Relaxed point defects in Ag3SbS4 (Pmn21)

Each is one defect in a periodic cell, named by the atoms that it adds and removes. Nearby atoms may have rearranged, and its site needn't be the most stable one. Unless it was free, the lattice is the bulk crystal's, which may come from another functional.

Pt in place of one Ag atom (Ag17PtS24Sb6, charge +2, atomic moments summing to 0.8 μB), relaxed in r2SCAN:
48
Lattice="0 7.1057 -6.762 8.0629 0 -6.762 -8.0629 -7.1057 -6.762" pbc="T T T"
Pt 2.04 2.366 -17.163
Sb 0.079 -1.264 -17.056
S -1.938 -2.292 -16.288
S 0.289 1.143 -16.274
Ag -2.098 -2.42 -13.782
Ag 1.966 -2.256 -13.722
Ag 0.091 1.111 -13.678
Ag 6.038 4.726 -13.698
Ag 0 -6.045 -13.629
Sb -4.047 1.23 -13.597
Sb 4.015 1.205 -13.582
S -2.07 2.352 -12.887
S -2.107 -4.761 -12.814
S -3.97 -0.983 -12.779
S 2.094 2.405 -12.814
S -0.109 -1.237 -12.695
Ag -6.009 -4.925 -10.388
Sb -0.041 -1.2 -10.31
Ag -2.074 2.308 -10.346
Ag 1.935 2.27 -10.281
Ag 6.091 2.348 -10.265
Ag 3.926 6.069 -10.255
Ag -1.858 -4.803 -10.244
Ag 3.939 -1.155 -10.203
Ag -4.119 -1.061 -10.215
S 1.909 -2.58 -9.498
S -6.096 -2.473 -9.462
S -1.968 -2.335 -9.507
S -1.949 4.721 -9.467
S 1.942 4.698 -9.479
S -0.093 1.002 -9.417
S 4.027 1.217 -9.263
S -4.193 1.349 -9.276
S -3.944 -5.821 -9.231
Ag -2.1 -2.338 -6.974
Ag 2.091 -2.307 -6.96
Ag 2.129 4.837 -6.964
Sb 4.011 1.229 -6.874
Ag 0.003 1.057 -6.84
S 4.054 -1 -6.051
S -2.094 2.332 -6.056
S 2.076 2.397 -6.128
S -4.061 -1.036 -5.998
S -6.111 -4.64 -5.936
S -0.024 -1.312 -5.886
S 0.034 5.806 -5.898
Sb 0.002 -1.26 -3.505
S 0.014 0.972 -2.657

Pt in place of one Ag atom (Ag17PtS24Sb6, charge -3), loosely relaxed in r2SCAN:
48
Lattice="0 7.1057 -6.762 8.0629 0 -6.762 -8.0629 -7.1057 -6.762" pbc="T T T"
Sb -0.142 -1.08 -16.863
S 0.654 1.369 -16.6
Ag 0.256 1.13 -14.067
Ag -1.818 -2.694 -13.75
Sb 4.029 1.182 -13.843
Ag 1.974 -2.037 -13.711
Ag 5.964 4.66 -13.577
Ag 0.003 -6.03 -13.429
Sb -3.937 1.179 -13.384
S -3.925 -1.235 -13.228
S -1.853 2.432 -13.185
S -0.161 -1.082 -12.702
S 2.142 2.222 -12.687
S -2.165 -4.886 -12.567
S -4.053 1.233 -10.793
Pt 2.389 -4.258 -10.598
Ag -4.19 -1.347 -10.64
Ag -1.987 2.629 -10.624
Sb 0.038 -1.051 -10.255
Ag -5.986 -4.808 -10.182
Ag 3.847 -1.175 -10.175
Ag 6.037 2.06 -10.224
Ag 1.829 2.179 -10.2
Ag 4.109 6.052 -9.999
Ag -1.668 -4.768 -9.805
S -2.015 -2.187 -9.602
S -6.209 -2.331 -9.471
S 6.071 4.49 -9.511
S -0.349 1.207 -9.38
S 1.926 4.693 -9.45
S -1.97 4.803 -9.377
S 2.001 -2.624 -9.184
S -3.929 -5.786 -9.096
S 3.909 1.184 -9.097
Ag -2.195 -2.189 -7.089
Ag 1.9 4.737 -6.872
Ag -0.137 1.092 -6.845
Sb 3.968 1.174 -6.714
Ag 2.052 -2.49 -6.638
S -6.03 -4.571 -6.184
S -2.184 2.302 -5.953
S 2.006 2.316 -5.968
S -4.032 -0.954 -5.92
S 4.007 -1.043 -5.873
S -0.066 -1.277 -5.816
S -0.081 5.798 -5.765
Sb -0.001 -1.245 -3.441
S 0.038 0.945 -2.529

Pt in place of one Ag atom (Ag17PtS24Sb6, charge -2, atomic moments summing to 0.7 μB), loosely relaxed in r2SCAN:
48
Lattice="0 7.1057 -6.762 8.0629 0 -6.762 -8.0629 -7.1057 -6.762" pbc="T T T"
Pt 1.426 1.821 -17.698
Sb 0.022 -1.328 -17.008
S -1.95 -2.378 -16.198
S 0.056 0.931 -16.105
Sb 4.274 1.285 -13.858
Ag 2.119 -1.984 -13.777
Ag 5.962 4.636 -13.754
Ag -2.003 -2.342 -13.672
Sb -3.937 1.217 -13.689
Ag 0.256 1.233 -13.521
Ag 0.203 -6.083 -13.42
S -2.018 -4.778 -12.885
S -1.92 2.4 -12.908
S -3.974 -1.101 -12.762
S 2.353 2.4 -12.803
S -0.003 -1.177 -12.593
Ag -2.468 2.073 -10.412
Ag -6.038 -4.898 -10.309
Ag -1.724 -4.68 -10.347
Ag 1.931 2.168 -10.345
Sb -0.027 -1.108 -10.22
Ag 3.982 -1.051 -10.189
Ag -4.024 -0.782 -10.193
Ag 3.997 6.038 -10.188
Ag 6.237 2.258 -10.116
S -4.788 1.565 -9.605
S -6.073 -2.42 -9.49
S -1.99 -2.249 -9.488
S -1.984 4.654 -9.511
S 1.936 4.664 -9.477
S -3.841 -5.77 -9.41
S 1.86 -2.242 -9.413
S -0.222 1.139 -9.446
S 4.036 1.32 -9.175
Ag 2.083 4.841 -6.962
Ag -2.096 -2.272 -6.936
Ag 2.058 -2.338 -6.919
Ag -0.048 1.135 -6.871
Sb 4.042 1.232 -6.805
S -5.984 -4.438 -6.143
S 2.087 2.379 -6.077
S 4.083 -0.997 -6.017
S -3.956 -0.873 -5.958
S -0.053 5.721 -5.859
S 0.02 -1.236 -5.828
S -1.977 2.403 -5.838
Sb -0.02 -1.297 -3.46
S 0.086 0.886 -2.491

Ti in place of one Ag atom (Ag17S24Sb6Ti, charge +3), loosely relaxed in r2SCAN:
48
Lattice="0 7.1057 -6.762 8.0629 0 -6.762 -8.0629 -7.1057 -6.762" pbc="T T T"
Sb 0.062 -1.339 -17.096
Ti 1.97 2.372 -17.049
S -1.976 -2.26 -16.318
S 0.189 1.071 -16.255
Ag -2.016 -2.427 -13.828
Ag -0.032 -6.068 -13.654
Ag 1.986 -2.321 -13.708
Ag 5.974 4.753 -13.746
Ag 0.067 1.136 -13.601
Sb -3.911 1.171 -13.622
Sb 3.971 1.257 -13.553
S -2.042 2.402 -12.874
S -2.081 -4.751 -12.834
S -3.917 -1.029 -12.819
S 2.068 2.445 -12.801
S -0.057 -1.257 -12.679
Ag -6.021 -4.947 -10.425
Ag -1.888 2.243 -10.351
Ag -1.888 -4.742 -10.288
Sb -0.118 -1.212 -10.313
Ag -4.154 -1.068 -10.273
Ag 1.982 2.293 -10.273
Ag 6.127 2.391 -10.26
Ag 3.91 6.11 -10.265
Ag 4.055 -1.146 -10.178
S -6.108 -2.484 -9.457
S 1.878 -2.515 -9.492
S -2.038 -2.315 -9.476
S -1.931 4.663 -9.489
S 1.947 4.706 -9.495
S 0.021 0.937 -9.361
S -4.213 1.429 -9.427
S 4.064 1.241 -9.276
S -3.962 -5.785 -9.219
Ag 2.109 4.885 -6.995
Ag -2.121 -2.282 -6.948
Ag 2.071 -2.253 -6.901
Sb 4.027 1.241 -6.893
Ag 0.024 1.121 -6.773
S -2.122 2.348 -6.089
S 2.111 2.436 -6.141
S -4.08 -0.977 -6.018
S 4.07 -0.969 -6.042
S -5.999 -4.807 -5.85
S -0.039 -1.277 -5.885
S 0.017 5.785 -5.919
Sb 0.001 -1.261 -3.51
S 0.014 0.972 -2.67

Ti in place of one Ag atom (Ag17S24Sb6Ti, charge +1), loosely relaxed in r2SCAN:
48
Lattice="0 7.1057 -6.762 8.0629 0 -6.762 -8.0629 -7.1057 -6.762" pbc="T T T"
Sb 0.068 -1.271 -17.058
S -1.921 -2.299 -16.293
S 0.171 1.139 -16.336
Ag -2.063 -2.399 -13.803
Ag 2.07 -2.111 -13.717
Sb 4.157 1.049 -13.728
Ag 0.177 1.141 -13.666
Ag -0.095 -6.089 -13.591
Sb -3.95 1.268 -13.649
Ag 5.998 4.638 -13.636
S -1.979 2.401 -12.992
S -3.968 -0.959 -12.872
S -2.096 -4.715 -12.781
S 2.234 2.293 -12.824
S -0.088 -1.241 -12.676
S 4.003 -1.055 -12.51
Ti 1.876 -4.617 -10.55
Ag -1.84 2.334 -10.452
Ag -6.057 -4.899 -10.377
Sb -0.116 -1.165 -10.309
Ag -4.187 -0.995 -10.312
Ag 2.029 2.244 -10.337
Ag -1.897 -4.631 -10.223
Ag 6.143 2.295 -10.196
Ag 3.974 6.087 -10.245
Ag 4.057 -1.142 -10
S -4.301 1.612 -10.043
S 1.842 -2.478 -9.48
S 1.987 4.675 -9.481
S -6.086 -2.411 -9.442
S -2.06 -2.206 -9.432
S 0.01 0.993 -9.351
S -1.87 4.661 -9.402
S -3.964 -5.767 -9.256
S 4.063 1.26 -9.185
Ag 2.105 4.831 -6.984
Ag 2.182 -2.442 -6.888
Ag -2.126 -2.172 -6.88
Sb 4.023 1.245 -6.818
Ag -0.061 1.072 -6.736
S -6.069 -4.686 -6.152
S 2.073 2.407 -6.097
S 4.084 -0.985 -6.024
S 0.067 -1.338 -5.859
S -2.093 2.319 -5.922
S 0.028 5.776 -5.884
Sb 0.042 -1.288 -3.487
S 0.052 0.927 -2.603

Ti in place of one Ag atom (Ag17S24Sb6Ti, charge -1), relaxed in r2SCAN:
48
Lattice="0 7.1057 -6.762 8.0629 0 -6.762 -8.0629 -7.1057 -6.762" pbc="T T T"
Sb 0.156 -1.362 -17.085
S -1.841 -2.39 -16.351
S 0.092 0.961 -16.262
Ag -2.061 -2.596 -13.858
Sb 4.239 1.029 -13.827
Ag 0.297 1.137 -13.696
Sb -4.106 1.367 -13.664
Ag 0.058 -6.144 -13.59
Ag 1.866 -1.948 -13.625
Ag 6.027 4.557 -13.598
S -1.893 2.324 -13.186
S -3.822 -0.999 -13.041
S -2.124 -4.874 -12.783
S 2.335 2.233 -12.819
S -0.331 -1.071 -12.667
S 3.982 -1.053 -12.565
S 1.161 -4.182 -12.435
Ag -1.96 2.461 -10.671
Ag -4.127 -1.088 -10.533
Ti 1.712 -4.599 -10.366
S -4.38 1.542 -10.356
Ag -5.807 -4.913 -10.326
Sb -0.098 -1.114 -10.313
Ag 1.984 2.105 -10.343
Ag -1.802 -4.556 -10.163
Ag 3.984 5.977 -10.207
Ag 3.989 -1.21 -10.053
Ag 6.17 2.17 -10.115
S 1.98 4.6 -9.507
S -5.993 -2.429 -9.387
S -2.027 -2.176 -9.428
S -0.157 1.088 -9.411
S -1.878 4.672 -9.379
S -3.764 -5.908 -9.341
S 1.815 -2.441 -9.317
S 4.033 1.195 -9.163
Ag 2.256 4.796 -6.981
Ag 2.06 -2.489 -6.754
Ag -2.211 -2.321 -6.844
Ag -0.081 1.061 -6.843
Sb 3.975 1.169 -6.784
S 2.028 2.356 -6.087
S 4.067 -1.082 -6.044
S -2.082 2.25 -5.854
S 0.109 5.714 -5.928
S -0.014 -1.302 -5.821
Sb 0.055 -1.297 -3.452
S 0.176 0.926 -2.59

Ti in place of one Ag atom (Ag17S24Sb6Ti, charge -3), loosely relaxed in r2SCAN:
48
Lattice="0 7.1057 -6.762 8.0629 0 -6.762 -8.0629 -7.1057 -6.762" pbc="T T T"
Sb -0.088 -1.257 -16.938
S 0.236 1.576 -16.169
Ag -1.966 -2.655 -13.883
Sb 4.074 1.2 -13.852
Ag 1.794 -1.82 -13.78
Ag 0.295 1.199 -13.668
Sb -4.103 1.307 -13.623
Ag 6.029 4.637 -13.6
Ag 0.134 -6.191 -13.358
S -1.95 2.401 -13.168
S -3.792 -1.094 -13.104
S -2.115 -4.898 -12.691
S 1.402 -4.161 -12.669
S -0.37 -1.009 -12.698
S 3.94 -0.95 -12.711
S 2.274 2.344 -12.641
Ag -2.026 2.545 -10.657
Ag -4.301 -1.236 -10.615
Ti 1.925 -4.56 -10.513
S -4.275 1.32 -10.515
Ag -5.883 -4.95 -10.276
Sb -0.02 -1.052 -10.281
Ag 6.267 1.963 -10.283
Ag 4.076 -1.008 -10.218
Ag 1.945 2.099 -10.183
Ag -1.894 -4.409 -10.076
Ag 4.125 5.919 -10.148
S 6.085 4.377 -9.618
S -6.136 -2.483 -9.464
S -2.119 -1.989 -9.497
S 2.016 4.62 -9.46
S 2.326 -2.606 -9.389
S -0.268 1.217 -9.423
S -1.894 4.743 -9.407
S -3.777 -5.928 -9.323
S 4.065 1.258 -9.122
Ag -2.246 -2.246 -6.967
Ag 2.007 -2.456 -6.907
Ag -0.093 1.025 -6.892
Ag 2.213 4.738 -6.887
Sb 4.009 1.14 -6.745
S 2.039 2.295 -6.052
S 4.036 -1.097 -5.993
S -2.104 2.267 -5.965
S 0.088 5.632 -5.861
S -0.029 -1.325 -5.839
Sb 0.092 -1.33 -3.454
S 0.167 0.847 -2.501

Ti in place of one Ag atom (Ag17S24Sb6Ti, charge -2, atomic moments summing to 0.8 μB), loosely relaxed in r2SCAN:
48
Lattice="0 7.1057 -6.762 8.0629 0 -6.762 -8.0629 -7.1057 -6.762" pbc="T T T"
Sb 0.14 -1.377 -17.054
Ti 1.812 2.393 -17.145
S -1.852 -2.418 -16.328
S 0.106 0.948 -16.246
Ag -1.972 -2.633 -13.804
Sb 4.15 1.124 -13.78
Ag 0.278 1.203 -13.682
Ag 0.099 -6.158 -13.554
Ag 1.867 -1.961 -13.639
Sb -4.102 1.322 -13.635
Ag 6.007 4.592 -13.61
S -1.923 2.379 -13.18
S -3.825 -1.081 -13.102
S -2.108 -4.91 -12.75
S -0.321 -1.023 -12.717
S 2.283 2.269 -12.667
S 1.252 -4.208 -12.469
Ag -2.062 2.559 -10.677
Ag -4.105 -1.251 -10.561
S -4.337 1.318 -10.467
Ag -5.818 -4.942 -10.315
Sb 0.085 -1.018 -10.312
Ag 1.876 2.086 -10.203
Ag 4.028 6.011 -10.175
Ag -1.75 -4.541 -10.122
Ag 3.955 -1.166 -10.123
Ag 6.175 2.157 -10.135
S -1.939 -2.137 -9.522
S 1.996 4.627 -9.507
S -6.008 -2.477 -9.397
S -0.339 1.22 -9.396
S -1.883 4.755 -9.384
S -3.753 -5.875 -9.335
S 2.174 -2.777 -9.258
S 4.018 1.205 -9.153
Ag -2.206 -2.265 -6.991
Ag 2.195 4.765 -6.977
Ag -0.115 1.058 -6.876
Ag 2.032 -2.48 -6.772
Sb 3.987 1.158 -6.772
S 2.029 2.325 -6.072
S 4.049 -1.078 -6.007
S -4.068 -1.025 -5.871
S -2.091 2.287 -5.862
S 0.079 5.701 -5.898
S -0.026 -1.297 -5.843
Sb 0.068 -1.291 -3.475
S 0.166 0.923 -2.578

Ti in place of one Ag atom (Ag17S24Sb6Ti, atomic moments summing to 0.7 μB), loosely relaxed in r2SCAN:
48
Lattice="0 7.1057 -6.762 8.0629 0 -6.762 -8.0629 -7.1057 -6.762" pbc="T T T"
Sb -0.063 -1.214 -16.93
S 0.264 1.61 -16.273
Ag -2.044 -2.448 -13.823
Sb 4.111 1.016 -13.792
Ag 2.033 -2.189 -13.733
Ag 0.192 1.165 -13.703
Sb -3.949 1.256 -13.658
Ag 5.976 4.623 -13.597
Ag -0.107 -6.241 -13.52
S -1.977 2.4 -13.006
S -3.934 -0.963 -12.87
S -2.081 -4.773 -12.763
S 2.25 2.299 -12.796
S -0.097 -1.215 -12.694
S 3.98 -1.088 -12.542
Ti 1.942 -4.474 -10.572
Ag -1.855 2.347 -10.47
Ag -6.03 -4.893 -10.353
Sb -0.136 -1.105 -10.31
Ag -4.357 -0.927 -10.337
Ag 6.18 2.115 -10.285
Ag 2.04 2.276 -10.317
Ag -1.929 -4.519 -10.218
Ag 4.096 5.989 -10.214
Ag 4.145 -1.095 -10.037
S -4.275 1.663 -10.025
S -6.135 -2.452 -9.463
S 1.884 -2.317 -9.517
S -2.127 -2.068 -9.453
S 6.078 4.527 -9.539
S 2.008 4.685 -9.453
S 0.005 1.05 -9.366
S -1.859 4.655 -9.391
S -3.917 -5.829 -9.263
S 4.054 1.258 -9.17
Ag 2.151 -2.453 -6.947
Ag -2.131 -2.193 -6.905
Ag 2.108 4.857 -6.939
Sb 4.025 1.214 -6.801
Ag -0.007 1.069 -6.744
S -6.09 -4.728 -6.2
S 2.094 2.405 -6.085
S 4.055 -1.019 -6.009
S -2.103 2.258 -5.987
S 0.059 -1.348 -5.852
S 0.01 5.644 -5.813
Sb 0.061 -1.306 -3.472
S 0.09 0.89 -2.569

Ti in place of one Ag atom (Ag17S24Sb6Ti, charge +2, atomic moments summing to 0.8 μB), loosely relaxed in r2SCAN:
48
Lattice="0 7.1057 -6.762 8.0629 0 -6.762 -8.0629 -7.1057 -6.762" pbc="T T T"
Ag 1.894 2.288 -17.135
Sb 0.005 -1.237 -16.965
S -1.972 -2.385 -16.325
S 0.023 0.931 -16.052
Ag -2.005 -2.308 -13.815
Ag 2.047 -2.265 -13.737
Sb -3.992 1.182 -13.702
Sb 4.025 1.266 -13.679
Ag 6.005 4.832 -13.728
Ti 0.03 -6.032 -13.63
Ag 0.013 1.167 -13.425
S -1.83 -4.809 -12.927
S -2.158 2.415 -12.86
S 2.118 2.471 -12.887
S -3.986 -1.013 -12.816
S -0.009 -1.256 -12.641
Ag 1.991 2.203 -10.399
Ag 6.084 2.274 -10.352
Ag -6.078 -4.896 -10.338
Ag -1.782 -4.791 -10.347
Sb -0.002 -1.244 -10.261
Ag 3.987 -1.104 -10.275
Ag -1.949 2.269 -10.33
Ag -4.064 -1.097 -10.226
Ag 3.928 6.034 -10.222
S -6.129 -2.441 -9.513
S -1.96 -2.39 -9.521
S 1.933 -2.413 -9.495
S 1.938 4.637 -9.467
S -1.982 4.706 -9.491
S 0.006 0.962 -9.39
S -3.956 -5.808 -9.304
S -4.049 1.296 -9.291
S 4.04 1.251 -9.255
Ag -2.053 -2.282 -7.006
Ag 2.046 -2.205 -6.982
Sb 4.023 1.222 -6.895
Ag 2.088 4.775 -6.936
Ag -0.022 1.086 -6.835
S -6.121 -4.809 -6.191
S -4.016 -0.952 -6.064
S -2.081 2.404 -6.108
S 2.087 2.365 -6.079
S 4.045 -0.966 -6.016
S 0.014 6.022 -5.943
S -0.019 -1.266 -5.827
Sb -0.003 -1.346 -3.465
S -0.015 0.953 -2.461

Co in place of one Ag atom (Ag17CoS24Sb6, charge +2, atomic moments summing to 2 μB), relaxed in r2SCAN:
48
Lattice="0 7.1057 -6.762 8.0629 0 -6.762 -8.0629 -7.1057 -6.762" pbc="T T T"
Sb 0.066 -1.232 -17.059
Co 1.97 2.3 -17.016
S -1.938 -2.273 -16.297
S 0.151 1.098 -16.279
Ag -2.053 -2.422 -13.777
Ag 2.001 -2.344 -13.681
Ag 0.063 1.101 -13.676
Ag 6.007 4.754 -13.687
Ag 0.092 -5.999 -13.612
Sb -4 1.219 -13.563
Sb 3.972 1.266 -13.644
S -2.039 2.367 -12.853
S -2.077 -4.778 -12.843
S -3.976 -1.02 -12.781
S 2.065 2.417 -12.811
S -0.069 -1.261 -12.699
Ag -6.04 -4.853 -10.401
Ag -1.952 -4.735 -10.265
Sb -0.054 -1.28 -10.32
Ag -1.951 2.323 -10.312
Ag 1.982 2.274 -10.261
Ag 6.112 2.361 -10.304
Ag 3.951 6.093 -10.268
Ag 3.951 -1.191 -10.241
Ag -4.137 -1 -10.23
S 1.879 -2.6 -9.548
S -6.107 -2.417 -9.452
S -2.024 -2.314 -9.483
S -1.933 4.741 -9.468
S 1.959 4.712 -9.476
S 0.007 0.921 -9.416
S 4.07 1.209 -9.291
S -4.159 1.431 -9.343
S -4.022 -5.788 -9.188
Ag 2.057 -2.314 -7.005
Ag 2.102 4.828 -6.962
Ag -2.067 -2.334 -6.934
Sb 4.044 1.22 -6.909
Ag 0.032 1.073 -6.841
S -4.058 -0.971 -6.082
S 4.027 -0.993 -6.053
S -2.104 2.345 -6.13
S 2.099 2.397 -6.138
S -0.012 -1.277 -5.884
S 0.012 5.832 -5.908
S -5.934 -4.733 -5.844
Sb 0.015 -1.235 -3.497
S 0.025 1.005 -2.658

Co in place of one Ag atom (Ag17CoS24Sb6, charge +4, atomic moments summing to 1.9 μB), loosely relaxed in r2SCAN:
48
Lattice="0 7.1057 -6.762 8.0629 0 -6.762 -8.0629 -7.1057 -6.762" pbc="T T T"
Ag 1.902 2.341 -17.14
Sb -0.009 -1.163 -17.039
S -1.951 -2.342 -16.33
S -0.036 1.037 -16.135
Ag -1.947 -2.403 -13.794
Ag 1.969 -2.356 -13.757
Sb -4.084 1.176 -13.688
Ag 6.074 4.722 -13.703
Co 0.027 -6.071 -13.629
Ag -0.046 1.197 -13.561
Sb 4.017 1.229 -13.646
S -1.835 -4.858 -12.931
S 2.084 2.435 -12.852
S -3.957 -1.046 -12.84
S -2.227 2.413 -12.813
S -0.026 -1.202 -12.669
Ag -1.933 -4.709 -10.37
Ag -6.169 -4.847 -10.268
Sb 0.004 -1.221 -10.281
Ag -4.073 -1.06 -10.278
Ag 3.995 -1.1 -10.321
Ag -1.989 2.258 -10.278
Ag 2.036 2.303 -10.347
Ag 6.149 2.3 -10.308
Ag 3.938 6.049 -10.285
S -6.143 -2.375 -9.543
S 1.942 -2.383 -9.463
S -1.956 -2.329 -9.464
S -1.965 4.708 -9.477
S 0.047 1.033 -9.43
S 1.965 4.688 -9.413
S -4.006 -5.809 -9.308
S 4.085 1.241 -9.277
S -4.084 1.284 -9.283
Ag -2.037 -2.306 -6.938
Ag 2.003 -2.242 -6.943
Ag 0.124 1.139 -6.899
Sb 4.127 1.181 -6.896
Ag 2.062 4.788 -6.886
S -6.197 -4.857 -6.181
S 4.086 -1.058 -6.054
S -4.08 -1.028 -6.083
S -2.053 2.323 -6.079
S 2.233 2.381 -6.025
S 0.004 6.047 -6.002
S -0.022 -1.196 -5.824
Sb 0.009 -1.277 -3.433
S -0.014 0.97 -2.404

Co in place of one Ag atom (Ag17CoS24Sb6, atomic moments summing to 2 μB), loosely relaxed in r2SCAN:
48
Lattice="0 7.1057 -6.762 8.0629 0 -6.762 -8.0629 -7.1057 -6.762" pbc="T T T"
Co 2.054 2.271 -17.188
Sb 0.062 -1.192 -17.05
S -1.927 -2.27 -16.285
S 0.24 1.107 -16.286
Ag -2.105 -2.426 -13.777
Ag 1.99 -2.243 -13.722
Ag 0.077 1.106 -13.679
Ag 5.985 4.74 -13.68
Ag 0.04 -6.015 -13.59
Sb 4.024 1.202 -13.645
Sb -4.024 1.258 -13.588
S -2.047 2.388 -12.893
S -2.107 -4.779 -12.814
S -3.977 -0.97 -12.77
S 2.119 2.364 -12.8
S -0.097 -1.261 -12.688
Ag -6.008 -4.857 -10.414
Ag -1.977 2.319 -10.358
Sb -0.031 -1.283 -10.305
Ag 1.977 2.214 -10.276
Ag 6.144 2.343 -10.272
Ag -1.852 -4.745 -10.227
Ag -4.124 -0.902 -10.183
Ag 3.964 6.102 -10.234
Ag 3.893 -1.244 -10.13
S 1.833 -2.699 -9.564
S -6.097 -2.392 -9.478
S -2.035 -2.295 -9.505
S -1.918 4.732 -9.454
S 1.957 4.691 -9.498
S -0.041 0.931 -9.41
S -4.195 1.541 -9.362
S 4.075 1.198 -9.26
S -3.989 -5.767 -9.204
Ag 2.062 -2.382 -7.044
Ag -2.11 -2.268 -6.968
Ag 2.12 4.855 -6.985
Sb 4.026 1.202 -6.886
Ag -0.023 1.067 -6.835
S 2.092 2.393 -6.154
S -2.099 2.35 -6.05
S -5.98 -4.679 -5.956
S -4.063 -1.01 -5.952
S 3.997 -1.007 -6.042
S 0.012 -1.311 -5.881
S 0.016 5.804 -5.902
Sb 0.019 -1.244 -3.504
S 0.053 0.983 -2.645

Co in place of one Ag atom (Ag17CoS24Sb6, charge -2, atomic moments summing to 3.5 μB), relaxed in r2SCAN:
48
Lattice="0 7.1057 -6.762 8.0629 0 -6.762 -8.0629 -7.1057 -6.762" pbc="T T T"
Sb -0.068 -1.144 -16.943
S 0.304 1.478 -16.282
Sb 4.083 1.147 -13.91
Ag -1.963 -2.613 -13.796
Ag 2.06 -2.103 -13.752
Ag 0.255 1.182 -13.759
Ag -0.036 -6.158 -13.521
Ag 5.891 4.67 -13.543
Sb -4.021 1.304 -13.215
S -1.883 2.448 -13.053
S -3.903 -1.096 -12.981
S 2.276 2.339 -12.761
S -0.105 -1.172 -12.72
S -2.122 -4.859 -12.618
Co 1.928 -4.584 -10.627
S -4.176 1.453 -10.583
Ag -1.811 2.448 -10.48
Ag -4.32 -1.109 -10.434
Sb -0.079 -1.181 -10.338
Ag 6.114 2.139 -10.297
Ag 2.032 2.223 -10.284
Ag -5.943 -4.905 -10.243
Ag 4.024 -1.118 -10.137
Ag -1.972 -4.674 -9.957
Ag 4.074 6.102 -10.048
S 1.891 -2.486 -9.622
S -6.173 -2.431 -9.476
S -2.079 -2.149 -9.5
S 6.06 4.558 -9.526
S -0.018 0.995 -9.372
S -1.919 4.708 -9.368
S 1.96 4.676 -9.447
S 4.041 1.213 -9.108
S -3.993 -5.813 -8.963
Ag 2.077 -2.483 -7.071
Ag -2.153 -2.202 -6.951
Ag 2.046 4.831 -6.912
Ag -0.031 1.055 -6.769
Sb 4.004 1.184 -6.729
S -6.202 -4.568 -6.163
S -2.119 2.267 -6.025
S 2.065 2.374 -6.01
S 0.041 -1.351 -5.854
S 3.943 -1.039 -5.91
S -4.043 -0.945 -5.9
S -0.035 5.7 -5.838
Sb 0.024 -1.299 -3.471
S 0.042 0.907 -2.595

Co in place of one Ag atom (Ag17CoS24Sb6, charge -4, atomic moments summing to 1.9 μB), loosely relaxed in r2SCAN:
48
Lattice="0 7.1057 -6.762 8.0629 0 -6.762 -8.0629 -7.1057 -6.762" pbc="T T T"
Co 2.304 2.506 -17.304
Sb -0.278 -1.036 -16.867
S 0.528 1.608 -16.498
Ag 0.333 1.252 -14.032
Sb 3.961 1.204 -13.92
Ag -1.775 -2.71 -13.786
Ag 1.767 -1.998 -13.703
Ag 0.051 -6.007 -13.508
Ag 5.815 4.632 -13.482
S -3.954 -1.131 -13.329
Sb -3.98 1.305 -13.324
S -1.864 2.513 -13.171
S -0.309 -0.952 -12.735
S 3.934 -0.959 -12.74
S -2.167 -4.887 -12.608
S 2.185 2.221 -12.593
S 7.894 5.841 -12.555
Ag -4.239 -1.418 -10.831
S -4.014 1.228 -10.755
Ag -1.862 2.648 -10.637
Sb 0.098 -1.246 -10.312
Ag 3.955 -1.139 -10.283
Ag 5.945 1.887 -10.308
Ag -5.956 -4.588 -10.144
Ag 1.85 2.237 -10.097
Ag -1.819 -4.63 -9.874
Ag 4.189 6.057 -9.861
S -2.095 -2.111 -9.608
S -6.231 -2.159 -9.493
S 6.059 4.353 -9.533
S -0.248 1.026 -9.438
S 1.977 4.692 -9.354
S -1.88 4.787 -9.343
S -3.97 -5.742 -9.067
S 2.927 -3.125 -9.081
S 3.875 1.098 -9.066
Ag -2.199 -2.12 -7.097
Ag -0.087 1.03 -6.914
Ag 1.921 -2.533 -6.845
Sb 3.948 1.143 -6.679
Ag 1.877 4.793 -6.72
S -6.106 -4.461 -6.045
S -2.185 2.227 -6.022
S 1.995 2.334 -5.96
S -0.025 -1.297 -5.819
S 3.9 -1.04 -5.787
Sb 0.071 -1.271 -3.422
S 0.074 0.962 -2.601

Co in place of one Ag atom (Ag17CoS24Sb6, charge -3, atomic moments summing to 2.7 μB), loosely relaxed in r2SCAN:
48
Lattice="0 7.1057 -6.762 8.0629 0 -6.762 -8.0629 -7.1057 -6.762" pbc="T T T"
Sb -0.296 -1.144 -16.84
S 0.314 1.692 -16.417
Ag 0.358 1.138 -13.98
Sb 4.163 1.022 -13.942
Ag 2.051 -2.072 -13.754
Ag -1.964 -2.635 -13.729
Ag 5.809 4.589 -13.465
Ag 0.015 -6.287 -13.395
Sb -4.019 1.298 -13.211
S -1.796 2.331 -13.096
S -3.923 -1.103 -12.919
S 2.351 2.27 -12.834
S -0.116 -1.128 -12.713
S -2.099 -4.913 -12.587
Co 1.931 -4.379 -10.672
S -4.19 1.612 -10.556
Ag -1.762 2.433 -10.541
Ag -4.571 -0.888 -10.38
Ag 6.193 1.99 -10.383
Ag 2.164 2.219 -10.377
Sb -0.07 -1.121 -10.338
Ag -5.948 -4.799 -10.194
Ag 4.134 -1.102 -10.137
Ag -2.042 -4.516 -9.909
Ag 4.169 6.036 -9.943
S 1.946 -2.356 -9.609
S -6.285 -2.368 -9.452
S -2.108 -1.989 -9.493
S 5.989 4.328 -9.465
S 0.055 1.068 -9.411
S 1.998 4.639 -9.426
S -1.867 4.668 -9.354
S 4.073 1.188 -9.08
S -3.984 -5.843 -8.97
Ag 2.063 -2.51 -7.079
Ag -2.128 -2.361 -6.944
Ag 2.013 4.878 -6.884
Ag 0.116 0.997 -6.805
Sb 4.025 1.154 -6.703
S -6.247 -4.544 -6.176
S -2.039 2.161 -6.08
S 2.108 2.382 -5.993
S 3.927 -1.065 -5.87
S -3.99 -1.046 -5.888
S 0.055 -1.385 -5.835
S -0.104 5.581 -5.752
Sb 0.071 -1.331 -3.449
S 0.096 0.852 -2.541
